Relaxed crystal structures

Mg2TiO4 (Fd-3m), relaxed in PBE0:
{"group": "Fd-3m", "origin": 2, "cell": {"a": 8.369}, "sites": [["Ti", "8a", 0.125, 0.125, 0.125], ["Mg", "16d", 0.5, 0.5, 0.5], ["O", "32e", 0.2513, 0.2513, 0.2513]]}

Mg2TiO4 (P4122), relaxed in PBE0:
{"group": "P4_122", "cell": {"a": 5.97, "c": 8.385}, "sites": [["Mg", "4c", 0.2522, 0.2522, 0.375], ["Mg", "4a", 0, 0.2486, 0], ["Ti", "4b", 0.5, 0.237, 0], ["O", "8d", 0.9725, 0.2639, 0.2481], ["O", "8d", 0.5169, 0.2616, 0.2326]]}

Li2MgTiO4 (P4122), relaxed in r2SCAN:
{"group": "P4_122", "cell": {"a": 5.727, "c": 8.664}, "sites": [["Li", "4a", 0, 0.2506, 0], ["Li", "4b", 0.5, 0.7494, 0], ["Mg", "4a", 0, 0.756, 0], ["Ti", "4b", 0.5, 0.2363, 0], ["O", "8d", 0.9902, 0.2591, 0.2634], ["O", "8d", 0.5035, 0.258, 0.228]]}

Li2MgTiO4 (P21/c), relaxed in r2SCAN:
{"group": "P2_1/n", "cell": {"a": 6.455, "b": 11.08, "c": 5.13, "beta": 90.63}, "sites": [["Li", "4e", -0.0028, 0.1659, 0.3188], ["Li", "4e", 0.7434, 0.4217, 0.192], ["Mg", "4e", 0.5041, 0.1688, 0.3185], ["Ti", "4e", 0.2517, 0.4171, 0.3207], ["O", "4e", 0.0214, 0.3374, 0.2058], ["O", "4e", 0.4802, 0.3363, 0.2094], ["O", "4e", 0.2514, 0.0722, 0.2914], ["O", "4e", 0.7467, 0.0871, 0.1768]]}

Mg2TiO4 (R-3), relaxed in r2SCAN:
{"group": "R-3", "cell": {"a": 14.384, "c": 9.745}, "sites": [["Mg", "18f", 0.024, 0.213, 0.0839], ["Mg", "18f", 0.0254, 0.2162, 0.4173], ["Ti", "18f", 0.215, 0.1926, 0.2503], ["O", "18f", 0.1004, 0.2137, 0.2508], ["O", "18f", 0.3298, 0.327, 0.2495], ["O", "18f", 0.2121, 0.1211, 0.4071], ["O", "18f", 0.209, 0.1215, 0.0926]]}

BaMgTiO4 (P63), relaxed in r2SCAN:
{"group": "P6_3", "cell": {"a": 9.509, "c": 8.864}, "sites": [["Ba", "2a", 0, 0, 0.25], ["Ba", "2b", "1/3", "2/3", 0.2429], ["Ba", "2b", "2/3", "1/3", 0.2277], ["Mg", "6c", 0.6845, 0.6674, 0.5408], ["Ti", "6c", 0.6585, 0.9831, 0.4399], ["O", "6c", 0.7726, 0.9021, 0.5335], ["O", "6c", 0.4496, 0.9001, 0.5056], ["O", "6c", 0.7746, 0.2033, 0.4371], ["O", "6c", 0.729, 0.6386, 0.749]]}

Mg8Ti3SiO16 (P-4m2), relaxed in r2SCAN:
{"group": "P-4m2", "cell": {"a": 5.87, "c": 8.307}, "sites": [["Si", "1a", 0, 0, 0], ["Ti", "1c", 0.5, 0.5, 0.5], ["Ti", "2g", 0, 0.5, 0.2491], ["Mg", "4j", 0.2464, 0, 0.3714], ["Mg", "4k", 0.2479, 0.5, 0.8789], ["O", "4j", 0.2338, 0, 0.1155], ["O", "4j", 0.2471, 0, 0.6215], ["O", "4k", 0.2451, 0.5, 0.6302], ["O", "4k", 0.2561, 0.5, 0.1235]]}

Li2MgTiO4 (Pna21), relaxed in r2SCAN:
{"group": "Pbn2_1", "cell": {"a": 6.455, "b": 11.187, "c": 4.933}, "sites": [["Li", "4a", 0.0033, 0.1651, 0.9945], ["Li", "4a", 0.7472, 0.4166, 0.995], ["Mg", "4a", 0.497, 0.1685, 0.9939], ["Ti", "4a", 0.2537, 0.418, 0.0009], ["O", "4a", 0.485, 0.3372, 0.894], ["O", "4a", 0.0199, 0.3388, 0.8947], ["O", "4a", 0.2476, 0.5742, 0.8958], ["O", "4a", 0.248, 0.4137, 0.3694]]}
